Relaxed structures from a DFT study of these cases:
- the reaction O-H* + HfCp(NMe2)3 → O-Hf(NMe2)3* + CpH (HfCp(NMe2)3 = (cyclopentadienyl)tris(dimethylamido)hafnium) on amorphous SiO2 with 4.1 OH per nm²
- the reaction O-H* + HfCp(NMe2)3 → O-Hf(C5H5)(NMe2)2* + HNMe2 (HfCp(NMe2)3 = (cyclopentadienyl)tris(dimethylamido)hafnium) on amorphous SiO2 with 4.1 OH per nm²
- (cyclopentadienyl)tris(dimethylamido)hafnium adsorbed on amorphous SiO2 with 4.1 OH per nm²

They can include metastable forms and reference structures, such as a clean host or a free molecule. Learned potentials proposed many of the starting structures, and made any amorphous part.

A slab (C9H28HfN2O60Si29), relaxed in r2SCAN+rVV10 with the first 34 atoms held:
129
Lattice="12.0481 0 0 -0.1842 12.0409 0 0 0 32.5" pbc="T T F"
H 6.495 8.504 6
H 1.397 2.37 6.221
H 5.891 4.253 6.189
H 11.44 11.547 6.236
O 0.269 11.59 6.618
O 0.771 2.226 6.933
O 8.161 3.645 7.092
H 10.634 4.226 7.212
Si 6.606 3.958 7.436
Si 6.571 8.685 7.449
Si 0.771 0.764 7.654
O 7.192 10.182 7.744
H 2.94 4.14 7.884
Si 9.444 3.98 8.027
O 5.941 2.668 8.148
O 7.549 7.546 8.092
O 5.076 8.57 8.086
O 2.237 0.405 8.21
O 6.488 5.182 8.481
O 9.145 0.083 8.704
O 11.695 0.874 8.784
O 9.067 5.368 8.81
O 3.884 10.753 8.875
O 9.703 2.679 8.951
Si 7.654 6.183 8.968
Si 7.948 10.878 9
Si 3.326 0.06 9.346
Si 10.2 1.178 9.301
Si 4.285 9.267 9.312
O 8.806 9.659 9.647
O 2.968 8.441 9.835
O 6.863 11.426 10.101
O 5.329 9.28 10.562
O 2.308 11.819 10.685
Si 3.012 4.295 9.328
O 3.025 5.891 9.462
O 4.472 1.161 9.657
Si 5.362 2.512 9.665
O 4.376 3.739 9.991
O 1.792 3.603 10.144
O 7.319 6.455 10.523
Si 2.851 7.022 10.568
O 6.531 2.616 10.791
O 10.338 1.093 10.902
O 1.394 6.802 11.249
Si 9.18 9.481 11.22
O 10.656 10.034 11.484
O 11.722 3.27 11.553
O 4.124 7.034 11.588
Si 1.288 3.319 11.66
O 9.005 7.972 11.749
Si 7.085 11.501 11.708
O 9.032 3.172 11.758
Si 10.441 2.358 11.922
Si 4.975 8.395 11.92
Si 7.597 2.442 12.002
Si 7.678 7.062 11.969
Si 1.998 0.3 12.129
O 7.948 0.865 12.063
O 8.141 10.351 12.108
O 1.969 1.938 12.212
O 0.301 11.855 12.33
O 6.405 7.928 12.527
O 1.676 4.597 12.622
Si 1.136 6.142 12.709
O 5.832 11.34 12.715
Si 11.409 10.637 12.778
O 3.999 9.255 12.876
O 8.01 5.916 13.044
O 11.673 6.172 13.297
O 0.269 9.401 13.288
O 2.725 11.613 13.258
O 10.724 1.812 13.404
O 7.071 2.812 13.487
O 1.911 7.194 13.699
O 10.343 11.25 13.856
Si 3.365 10.288 13.957
Si 1.13 8.503 14.321
H 7.88 10.23 14.29
Si 5.934 11.33 14.374
Si 10.251 0.705 14.481
Si 8.609 5.615 14.516
O 9.335 4.165 14.587
H 2.772 4.858 14.682
O 8.723 1.059 14.847
O 6.195 0.795 14.916
Si 7.341 1.936 14.861
Si 11.315 6.491 14.885
O 9.711 6.738 14.937
O 2.281 9.489 14.878
O 7.124 10.36 14.872
O 4.542 10.745 14.943
H 10.182 4.143 15.058
O 0.045 7.866 15.343
H 6.581 6.077 15.415
O 7.378 5.571 15.588
C 2.956 4.811 15.742
O 11.172 0.771 15.813
O 11.774 5.266 15.814
H 7.216 3.802 16.085
H 2.611 2.653 16.174
O 7.194 2.837 16.176
H 3.463 6.909 16.276
H 10.862 1.327 16.532
C 2.867 3.64 16.534
C 3.339 5.879 16.58
H 0.52 2.232 17.436
Hf 1.043 5.128 17.371
H 11.14 8.008 17.802
C 3.213 3.981 17.863
C 3.491 5.366 17.895
H 1.335 8.941 17.858
H 10.881 6.304 18.212
N 0.864 6.926 18.237
H 2.704 7.93 18.342
C 0.133 2.454 18.435
C 11.49 7.188 18.442
H 11.158 2.045 18.503
C 1.644 8.111 18.508
H 3.243 3.307 18.705
N 0.148 3.874 18.704
H 3.769 5.931 18.772
H 0.745 1.888 19.154
H 11.282 7.452 19.487
H 1.512 8.443 19.547
C 11.731 4.152 20.047
H 10.686 3.836 20.181
H 11.796 5.217 20.268
H 0.283 3.616 20.797

A slab (C9H28HfN2O60Si29), relaxed in r2SCAN+rVV10 with the first 34 atoms held:
129
Lattice="12.0481 0 0 -0.1842 12.0409 0 0 0 32.5" pbc="T T F"
H 6.495 8.504 6
H 1.397 2.37 6.221
H 5.891 4.253 6.189
H 11.44 11.547 6.236
O 0.269 11.59 6.618
O 0.771 2.226 6.933
O 8.161 3.645 7.092
H 10.634 4.226 7.212
Si 6.606 3.958 7.436
Si 6.571 8.685 7.449
Si 0.771 0.764 7.654
O 7.192 10.182 7.744
H 2.94 4.14 7.884
Si 9.444 3.98 8.027
O 5.941 2.668 8.148
O 7.549 7.546 8.092
O 5.076 8.57 8.086
O 2.237 0.405 8.21
O 6.488 5.182 8.481
O 9.145 0.083 8.704
O 11.695 0.874 8.784
O 9.067 5.368 8.81
O 3.884 10.753 8.875
O 9.703 2.679 8.951
Si 7.654 6.183 8.968
Si 7.948 10.878 9
Si 3.326 0.06 9.346
Si 10.2 1.178 9.301
Si 4.285 9.267 9.312
O 8.806 9.659 9.647
O 2.968 8.441 9.835
O 6.863 11.426 10.101
O 5.329 9.28 10.562
O 2.308 11.819 10.685
Si 3.017 4.295 9.326
O 3.032 5.891 9.454
O 4.47 1.161 9.656
Si 5.362 2.511 9.663
O 4.378 3.739 9.992
O 1.796 3.6 10.138
O 7.309 6.458 10.519
Si 2.86 7.019 10.564
O 6.53 2.609 10.788
O 10.342 1.095 10.902
O 1.407 6.792 11.249
Si 9.179 9.481 11.223
O 11.714 3.285 11.531
O 10.653 10.026 11.517
Si 1.281 3.316 11.647
O 4.132 7.031 11.582
O 9.025 3.176 11.748
O 9.001 7.967 11.742
Si 7.085 11.498 11.709
Si 10.437 2.37 11.911
Si 4.974 8.396 11.919
Si 7.594 2.437 11.999
Si 7.67 7.068 11.962
Si 1.992 0.284 12.134
O 7.95 0.863 12.066
O 8.139 10.349 12.106
O 1.939 1.924 12.207
O 0.308 11.813 12.361
O 6.402 7.934 12.529
O 1.681 4.58 12.623
Si 1.155 6.13 12.708
O 5.833 11.336 12.718
Si 11.387 10.623 12.827
O 3.991 9.249 12.874
O 7.993 5.918 13.035
O 11.685 6.171 13.277
O 2.731 11.608 13.262
O 10.728 1.845 13.398
O 0.198 9.367 13.38
O 7.063 2.807 13.481
O 1.924 7.181 13.703
O 10.324 11.277 13.884
Si 3.363 10.278 13.961
Si 1.127 8.468 14.355
H 7.956 10.342 14.404
Si 5.939 11.321 14.377
Si 10.281 0.748 14.502
Si 8.591 5.621 14.505
H 1.895 2.913 14.577
O 9.272 4.153 14.587
O 6.214 0.785 14.916
O 8.745 1.094 14.867
Si 7.344 1.941 14.859
Si 11.312 6.445 14.866
O 9.716 6.73 14.909
O 2.274 9.478 14.878
O 7.12 10.341 14.88
O 4.547 10.731 14.942
H 10.162 4.131 14.969
O 0.095 7.758 15.399
H 3.001 5.191 15.46
H 6.64 6.219 15.467
C 2.219 3.106 15.586
O 7.37 5.608 15.59
O 11.683 5.134 15.713
O 11.244 0.821 15.789
H 7.171 3.815 16.063
C 2.802 4.31 16.056
O 7.152 2.852 16.165
H 11.263 1.606 16.374
H 1.708 1.219 16.627
C 2.126 2.213 16.673
Hf 0.611 4.206 17.211
C 3.074 4.154 17.439
H 9.956 4.297 17.542
H 1.648 6.906 17.481
H 9.293 2.663 17.561
C 2.645 2.859 17.82
N 11.392 2.778 17.931
C 10.032 3.32 18.034
H 3.519 4.891 18.089
H 10.778 0.823 18.462
C 1.241 6.835 18.495
H 0.463 1.137 18.62
H 0.574 7.697 18.625
C 11.523 1.577 18.741
N 0.535 5.583 18.69
H 2.71 2.441 18.814
H 9.74 3.462 19.082
H 2.078 6.944 19.201
H 11.376 1.809 19.804
C 0.038 5.452 20.041
H 11.581 4.494 20.175
H 11.369 6.25 20.281
H 0.851 5.512 20.779

A slab (H12O60Si29), relaxed in r2SCAN+rVV10 with the first 34 atoms held:
101
Lattice="12.0481 0 0 -0.1842 12.0409 0 0 0 32.5" pbc="T T F"
H 6.495 8.504 6
H 1.397 2.37 6.221
H 5.891 4.253 6.189
H 11.44 11.547 6.236
O 0.269 11.59 6.618
O 0.771 2.226 6.933
O 8.161 3.645 7.092
H 10.634 4.226 7.212
Si 6.606 3.958 7.436
Si 6.571 8.685 7.449
Si 0.771 0.764 7.654
O 7.192 10.182 7.744
H 2.94 4.14 7.884
Si 9.444 3.98 8.027
O 5.941 2.668 8.148
O 7.549 7.546 8.092
O 5.076 8.57 8.086
O 2.237 0.405 8.21
O 6.488 5.182 8.481
O 9.145 0.083 8.704
O 11.695 0.874 8.784
O 9.067 5.368 8.81
O 3.884 10.753 8.875
O 9.703 2.679 8.951
Si 7.654 6.183 8.968
Si 7.948 10.878 9
Si 3.326 0.06 9.346
Si 10.2 1.178 9.301
Si 4.285 9.267 9.312
O 8.806 9.659 9.647
O 2.968 8.441 9.835
O 6.863 11.426 10.101
O 5.329 9.28 10.562
O 2.308 11.819 10.685
Si 3.016 4.296 9.329
O 3.01 5.892 9.459
O 4.471 1.167 9.662
Si 5.366 2.518 9.669
O 4.386 3.752 9.986
O 1.812 3.588 10.155
O 7.337 6.406 10.545
Si 2.847 7.02 10.572
O 6.529 2.637 10.809
O 10.359 1.094 10.9
Si 9.19 9.476 11.218
O 1.402 6.782 11.276
O 11.738 3.275 11.548
O 10.68 9.99 11.497
O 4.128 7.031 11.58
Si 1.305 3.307 11.669
O 9 7.963 11.726
Si 7.108 11.503 11.705
O 9.057 3.192 11.752
Si 10.459 2.365 11.906
Si 4.958 8.401 11.91
O 7.978 0.874 12.007
Si 7.626 2.446 11.992
Si 7.657 7.082 11.973
Si 2.008 0.278 12.14
O 8.172 10.367 12.103
O 1.953 1.912 12.221
O 0.33 11.782 12.355
O 6.406 7.998 12.477
O 1.696 4.567 12.647
Si 1.169 6.113 12.741
O 5.861 11.374 12.731
Si 11.444 10.558 12.8
O 3.98 9.262 12.858
O 7.929 6.081 13.213
O 11.706 6.129 13.342
O 0.259 9.303 13.338
O 2.749 11.612 13.271
O 10.718 1.827 13.399
O 7.182 2.77 13.515
O 1.964 7.153 13.719
O 10.404 11.198 13.89
Si 3.364 10.273 13.962
Si 1.168 8.433 14.367
Si 5.927 11.352 14.384
Si 10.321 0.679 14.454
O 8.74 0.837 14.746
H 8.029 10.682 14.668
Si 8.159 6.574 14.759
Si 7.446 1.849 14.853
Si 11.221 6.519 14.871
O 9.708 7.042 14.859
O 2.286 9.477 14.887
O 7.139 10.378 14.882
O 4.563 10.715 14.936
O 6.215 0.804 14.962
H 7.171 8.654 15.056
O 7.165 7.708 15.29
O 0.132 7.745 15.408
O 11.243 0.962 15.751
H -0.029 4.634 15.844
O 11.27 5.232 15.845
O 7.856 5.325 15.774
H 7.753 3.705 15.998
O 7.554 2.758 16.155
H 11.138 0.42 16.534
H 7.351 5.622 16.537

A slab (C6H29HfN3O60Si29), relaxed in r2SCAN+rVV10 with the first 34 atoms held:
128
Lattice="12.0481 0 0 -0.1842 12.0409 0 0 0 32.5" pbc="T T F"
H 6.495 8.504 6
H 1.397 2.37 6.221
H 5.891 4.253 6.189
H 11.44 11.547 6.236
O 0.269 11.59 6.618
O 0.771 2.226 6.933
O 8.161 3.645 7.092
H 10.634 4.226 7.212
Si 6.606 3.958 7.436
Si 6.571 8.685 7.449
Si 0.771 0.764 7.654
O 7.192 10.182 7.744
H 2.94 4.14 7.884
Si 9.444 3.98 8.027
O 5.941 2.668 8.148
O 7.549 7.546 8.092
O 5.076 8.57 8.086
O 2.237 0.405 8.21
O 6.488 5.182 8.481
O 9.145 0.083 8.704
O 11.695 0.874 8.784
O 9.067 5.368 8.81
O 3.884 10.753 8.875
O 9.703 2.679 8.951
Si 7.654 6.183 8.968
Si 7.948 10.878 9
Si 3.326 0.06 9.346
Si 10.2 1.178 9.301
Si 4.285 9.267 9.312
O 8.806 9.659 9.647
O 2.968 8.441 9.835
O 6.863 11.426 10.101
O 5.329 9.28 10.562
O 2.308 11.819 10.685
Si 3.02 4.295 9.328
O 3.014 5.891 9.461
O 4.47 1.166 9.661
Si 5.367 2.515 9.67
O 4.389 3.75 9.989
O 1.813 3.585 10.146
O 7.334 6.406 10.543
Si 2.844 7.021 10.57
O 6.528 2.626 10.811
O 10.358 1.091 10.9
Si 9.189 9.479 11.219
O 1.391 6.789 11.261
O 11.73 3.278 11.527
O 10.675 9.998 11.513
O 4.12 7.032 11.585
O 9.052 3.191 11.743
Si 1.295 3.307 11.657
O 9.004 7.964 11.717
Si 7.106 11.502 11.706
Si 10.455 2.368 11.899
Si 4.959 8.4 11.911
O 7.984 0.868 12.016
Si 7.625 2.44 11.996
Si 7.663 7.083 11.968
Si 2.004 0.277 12.14
O 8.162 10.36 12.104
O 1.94 1.911 12.213
O 0.329 11.777 12.368
O 6.405 7.987 12.477
O 1.674 4.574 12.629
Si 1.153 6.122 12.725
O 5.857 11.379 12.73
Si 11.426 10.57 12.822
O 3.988 9.263 12.865
O 7.955 6.082 13.201
H 4.808 4.214 13.259
O 11.695 6.14 13.336
O 2.751 11.613 13.269
O 10.721 1.846 13.396
O 0.221 9.313 13.387
O 7.183 2.777 13.511
O 1.953 7.166 13.696
O 10.381 11.229 13.896
Si 3.369 10.276 13.965
H 3.737 5.354 14.106
C 4.65 4.757 14.203
H 3.673 2.252 14.341
H 5.477 5.471 14.307
Si 1.165 8.435 14.378
Si 5.932 11.364 14.383
Si 10.319 0.713 14.467
H 8.033 10.678 14.666
O 8.75 0.898 14.794
Si 8.18 6.563 14.755
Si 7.438 1.895 14.889
Si 11.225 6.515 14.874
O 9.717 7.056 14.875
O 2.291 9.475 14.886
O 7.14 10.382 14.879
O 4.565 10.727 14.938
O 6.219 0.817 14.953
H 7.173 8.619 15.03
H 2.546 3.356 15.141
C 3.536 2.882 15.232
N 4.586 3.863 15.345
O 7.16 7.674 15.264
O 0.157 7.713 15.429
H 8.353 4.445 15.636
O 11.273 0.988 15.744
O 7.882 5.292 15.745
O 11.231 5.201 15.817
H -0.053 4.624 15.867
H 3.528 2.233 16.109
O 7.522 2.856 16.135
H 3.805 6.508 16.395
H 11.133 0.495 16.553
H 4.885 7.899 16.621
Hf 5.989 4.215 16.732
C 4.499 6.983 17.093
N 5.566 6.073 17.442
H 6.109 1.292 17.559
H 6.978 7.582 17.911
H 3.924 7.289 17.981
N 5.413 3.122 18.34
C 6.522 6.679 18.342
C 5.603 1.685 18.44
H 4.64 1.163 18.538
H 7.337 5.981 18.576
H 6.204 1.421 19.323
H 6.059 6.96 19.3
C 4.758 3.622 19.535
H 4.609 4.699 19.467
H 3.777 3.146 19.677
H 5.351 3.405 20.436

A slab (C6H29HfN3O60Si29), relaxed in r2SCAN+rVV10 with the first 34 atoms held:
128
Lattice="12.0481 0 0 -0.1842 12.0409 0 0 0 32.5" pbc="T T F"
H 6.495 8.504 6
H 1.397 2.37 6.221
H 5.891 4.253 6.189
H 11.44 11.547 6.236
O 0.269 11.59 6.618
O 0.771 2.226 6.933
O 8.161 3.645 7.092
H 10.634 4.226 7.212
Si 6.606 3.958 7.436
Si 6.571 8.685 7.449
Si 0.771 0.764 7.654
O 7.192 10.182 7.744
H 2.94 4.14 7.884
Si 9.444 3.98 8.027
O 5.941 2.668 8.148
O 7.549 7.546 8.092
O 5.076 8.57 8.086
O 2.237 0.405 8.21
O 6.488 5.182 8.481
O 9.145 0.083 8.704
O 11.695 0.874 8.784
O 9.067 5.368 8.81
O 3.884 10.753 8.875
O 9.703 2.679 8.951
Si 7.654 6.183 8.968
Si 7.948 10.878 9
Si 3.326 0.06 9.346
Si 10.2 1.178 9.301
Si 4.285 9.267 9.312
O 8.806 9.659 9.647
O 2.968 8.441 9.835
O 6.863 11.426 10.101
O 5.329 9.28 10.562
O 2.308 11.819 10.685
Si 3.018 4.293 9.329
O 3.013 5.89 9.453
O 4.471 1.165 9.661
Si 5.368 2.515 9.672
O 4.388 3.75 9.988
O 1.813 3.586 10.154
O 7.331 6.417 10.538
Si 2.85 7.017 10.567
O 6.524 2.623 10.821
O 10.347 1.087 10.902
Si 9.203 9.483 11.214
O 1.403 6.777 11.266
O 11.732 3.263 11.541
O 10.688 10.004 11.503
O 4.136 7.023 11.569
Si 1.299 3.301 11.666
O 9.014 7.968 11.709
Si 7.105 11.49 11.704
O 9.044 3.181 11.761
Si 10.45 2.359 11.909
Si 4.961 8.396 11.907
O 7.961 0.86 12.042
Si 7.614 2.434 12.015
Si 7.667 7.096 11.959
Si 2.014 0.274 12.145
O 8.181 10.364 12.103
O 1.953 1.909 12.222
O 0.337 11.779 12.383
O 6.412 8 12.479
O 1.68 4.565 12.642
Si 1.165 6.116 12.733
O 5.856 11.32 12.718
Si 11.43 10.569 12.822
O 3.969 9.243 12.854
O 7.966 6.089 13.18
O 11.702 6.137 13.338
O 2.764 11.606 13.27
O 10.709 1.833 13.405
O 0.217 9.307 13.384
O 7.179 2.766 13.538
O 1.957 7.166 13.699
H 4.096 4.645 13.828
O 10.371 11.218 13.891
Si 3.366 10.259 13.961
H 5.801 4.98 14.111
H 4.599 6.265 14.342
Si 1.162 8.43 14.376
Si 5.939 11.3 14.369
Si 10.312 0.698 14.476
C 4.795 5.191 14.478
H 8.033 10.541 14.549
Si 8.19 6.536 14.743
O 8.751 0.901 14.824
O 6.209 0.759 14.921
Si 7.41 1.848 14.9
Si 11.222 6.519 14.87
O 9.717 7.07 14.856
O 2.281 9.476 14.886
O 7.148 10.321 14.864
O 4.573 10.674 14.936
H 7.13 8.534 15.118
O 7.145 7.585 15.331
H 8.415 4.387 15.439
O 0.154 7.713 15.43
O 11.278 0.962 15.747
H 2.581 4.397 15.655
O 7.958 5.208 15.664
O 11.223 5.204 15.813
H -0.046 4.646 15.876
N 4.644 4.788 15.864
O 7.412 2.783 16.167
C 3.277 4.961 16.303
H 2.966 6.018 16.265
H 11.182 0.422 16.532
H 4.588 1.858 16.777
Hf 6.218 4.231 17.033
H 3.154 4.604 17.327
C 4.495 1.935 17.864
H 3.42 1.971 18.101
H 8.472 6.964 18.238
H 4.894 1.005 18.295
H 8.809 5.23 18.339
N 6.763 5.718 18.295
H 6.08 7.719 18.294
N 5.185 3.108 18.368
H 4.816 6.489 18.431
C 8.124 6.014 18.677
C 5.837 6.74 18.732
C 5.024 3.242 19.797
H 8.229 6.099 19.769
H 5.844 6.851 19.827
H 3.962 3.335 20.075
H 5.551 4.127 20.154
H 5.417 2.366 20.335

A slab (H12O60Si29), relaxed in r2SCAN+rVV10 with the first 34 atoms held:
101
Lattice="12.0481 0 0 -0.1842 12.0409 0 0 0 32.5" pbc="T T F"
H 6.495 8.504 6
H 1.397 2.37 6.221
H 5.891 4.253 6.189
H 11.44 11.547 6.236
O 0.269 11.59 6.618
O 0.771 2.226 6.933
O 8.161 3.645 7.092
H 10.634 4.226 7.212
Si 6.606 3.958 7.436
Si 6.571 8.685 7.449
Si 0.771 0.764 7.654
O 7.192 10.182 7.744
H 2.94 4.14 7.884
Si 9.444 3.98 8.027
O 5.941 2.668 8.148
O 7.549 7.546 8.092
O 5.076 8.57 8.086
O 2.237 0.405 8.21
O 6.488 5.182 8.481
O 9.145 0.083 8.704
O 11.695 0.874 8.784
O 9.067 5.368 8.81
O 3.884 10.753 8.875
O 9.703 2.679 8.951
Si 7.654 6.183 8.968
Si 7.948 10.878 9
Si 3.326 0.06 9.346
Si 10.2 1.178 9.301
Si 4.285 9.267 9.312
O 8.806 9.659 9.647
O 2.968 8.441 9.835
O 6.863 11.426 10.101
O 5.329 9.28 10.562
O 2.308 11.819 10.685
Si 3.017 4.297 9.329
O 3.016 5.893 9.455
O 4.472 1.164 9.661
Si 5.363 2.515 9.668
O 4.388 3.75 9.988
O 1.813 3.589 10.154
O 7.313 6.424 10.531
Si 2.849 7.019 10.572
O 6.525 2.615 10.814
O 10.339 1.093 10.903
Si 9.198 9.467 11.214
O 1.408 6.779 11.273
O 11.732 3.273 11.536
O 10.68 9.996 11.501
O 4.137 7.026 11.573
Si 1.301 3.313 11.669
O 8.997 7.956 11.712
Si 7.106 11.484 11.703
O 9.04 3.18 11.761
Si 10.454 2.368 11.906
Si 4.961 8.397 11.911
Si 7.614 2.435 12.002
Si 7.653 7.076 11.964
Si 2.006 0.28 12.141
O 7.95 0.857 12.069
O 8.179 10.358 12.104
O 1.948 1.914 12.218
O 0.327 11.788 12.372
O 6.408 7.995 12.495
O 1.692 4.572 12.641
Si 1.171 6.121 12.747
O 5.859 11.303 12.717
Si 11.424 10.575 12.815
O 3.971 9.254 12.852
O 7.934 6.019 13.143
O 11.71 6.152 13.338
O 2.759 11.616 13.267
O 10.713 1.84 13.4
O 0.227 9.324 13.369
O 7.15 2.769 13.527
O 1.964 7.178 13.708
O 10.35 11.232 13.869
Si 3.356 10.266 13.958
Si 1.159 8.444 14.373
H 7.987 10.292 14.402
Si 5.951 11.232 14.363
Si 10.338 0.699 14.476
Si 8.265 6.375 14.712
O 9.698 7.149 14.729
Si 7.393 1.825 14.835
O 7.132 10.225 14.845
O 6.259 0.691 14.937
O 8.8 1.021 14.887
Si 11.199 6.568 14.856
O 2.275 9.49 14.886
O 4.564 10.675 14.939
H 7.003 8.194 15.185
O 7.111 7.258 15.4
O 0.14 7.747 15.42
O 8.529 5.019 15.549
O 11.32 0.768 15.754
H 7.85 4.38 15.821
O 11.263 5.292 15.843
H 10.381 4.918 15.997
O 7.224 2.814 16.119
H 11.445 1.611 16.195
H 6.753 2.483 16.886

A slab (C9H28HfN2O60Si29), relaxed in r2SCAN+rVV10 with the first 34 atoms held:
129
Lattice="12.0481 0 0 -0.1842 12.0409 0 0 0 32.5" pbc="T T F"
H 6.495 8.504 6
H 1.397 2.37 6.221
H 5.891 4.253 6.189
H 11.44 11.547 6.236
O 0.269 11.59 6.618
O 0.771 2.226 6.933
O 8.161 3.645 7.092
H 10.634 4.226 7.212
Si 6.606 3.958 7.436
Si 6.571 8.685 7.449
Si 0.771 0.764 7.654
O 7.192 10.182 7.744
H 2.94 4.14 7.884
Si 9.444 3.98 8.027
O 5.941 2.668 8.148
O 7.549 7.546 8.092
O 5.076 8.57 8.086
O 2.237 0.405 8.21
O 6.488 5.182 8.481
O 9.145 0.083 8.704
O 11.695 0.874 8.784
O 9.067 5.368 8.81
O 3.884 10.753 8.875
O 9.703 2.679 8.951
Si 7.654 6.183 8.968
Si 7.948 10.878 9
Si 3.326 0.06 9.346
Si 10.2 1.178 9.301
Si 4.285 9.267 9.312
O 8.806 9.659 9.647
O 2.968 8.441 9.835
O 6.863 11.426 10.101
O 5.329 9.28 10.562
O 2.308 11.819 10.685
Si 3.021 4.299 9.331
O 3.018 5.894 9.462
O 4.468 1.165 9.659
Si 5.362 2.513 9.662
O 4.392 3.751 9.991
O 1.82 3.589 10.154
O 7.316 6.423 10.532
Si 2.845 7.021 10.576
O 6.536 2.601 10.788
O 10.352 1.097 10.903
Si 9.192 9.473 11.22
O 1.401 6.787 11.277
O 11.741 3.283 11.531
O 10.664 10.019 11.536
O 4.13 7.031 11.582
O 9.047 3.189 11.724
Si 1.309 3.322 11.671
O 8.998 7.958 11.714
Si 7.104 11.491 11.701
Si 10.459 2.382 11.895
Si 4.961 8.401 11.913
Si 7.626 2.436 11.975
Si 7.657 7.074 11.965
Si 2 0.285 12.139
O 7.964 0.857 12.067
O 8.162 10.352 12.106
O 1.955 1.92 12.218
O 0.32 11.805 12.388
O 6.405 7.985 12.499
O 1.701 4.586 12.637
O 5.846 11.311 12.699
Si 1.174 6.132 12.755
O 3.977 9.261 12.859
Si 11.391 10.618 12.851
O 7.945 6.018 13.145
O 2.757 11.626 13.269
O 10.698 1.881 13.4
O 11.719 6.145 13.364
O 0.182 9.37 13.438
O 7.139 2.809 13.469
O 1.953 7.218 13.696
H 4.763 3.41 13.787
O 10.312 11.301 13.89
Si 3.363 10.278 13.959
Si 5.952 11.279 14.345
Si 1.147 8.468 14.389
H 8.002 10.369 14.43
Si 10.294 0.774 14.5
C 4.216 3.715 14.665
Si 8.281 6.362 14.714
O 9.709 7.142 14.749
Si 7.344 1.935 14.846
O 7.136 10.282 14.847
O 6.246 0.748 14.869
O 8.776 1.153 14.936
Si 11.213 6.562 14.882
O 2.282 9.505 14.893
O 4.572 10.702 14.934
H 2.933 1.955 15.091
H 5.028 5.761 15.059
H 7.031 8.204 15.151
C 3.244 2.956 15.348
C 4.36 4.956 15.337
O 7.12 7.268 15.382
O 0.156 7.742 15.445
O 8.518 5.019 15.572
O 11.294 0.837 15.772
H 7.867 4.301 15.759
O 11.262 5.292 15.88
H 10.373 4.924 16.018
O 7.023 2.921 16.064
H 11.345 1.667 16.25
C 2.783 3.724 16.447
C 3.462 4.966 16.432
Hf 5.191 3.263 16.963
H 3.33 5.771 17.139
H 2.041 3.423 17.172
H 3.522 11.72 17.172
H 2.611 1.069 17.252
H 6.318 5.936 17.356
C 3.477 0.603 17.719
N 4.607 1.502 17.723
H 5.896 12.019 17.826
C 5.768 0.888 18.357
H 6.626 1.573 18.367
C 6.236 5.675 18.415
N 5.735 4.325 18.598
H 3.196 0.318 18.742
H 7.238 5.792 18.85
H 5.578 6.42 18.887
H 5.563 0.621 19.402
C 5.568 4.008 20
H 5.182 2.996 20.124
H 6.522 4.082 20.541
H 4.865 4.699 20.489
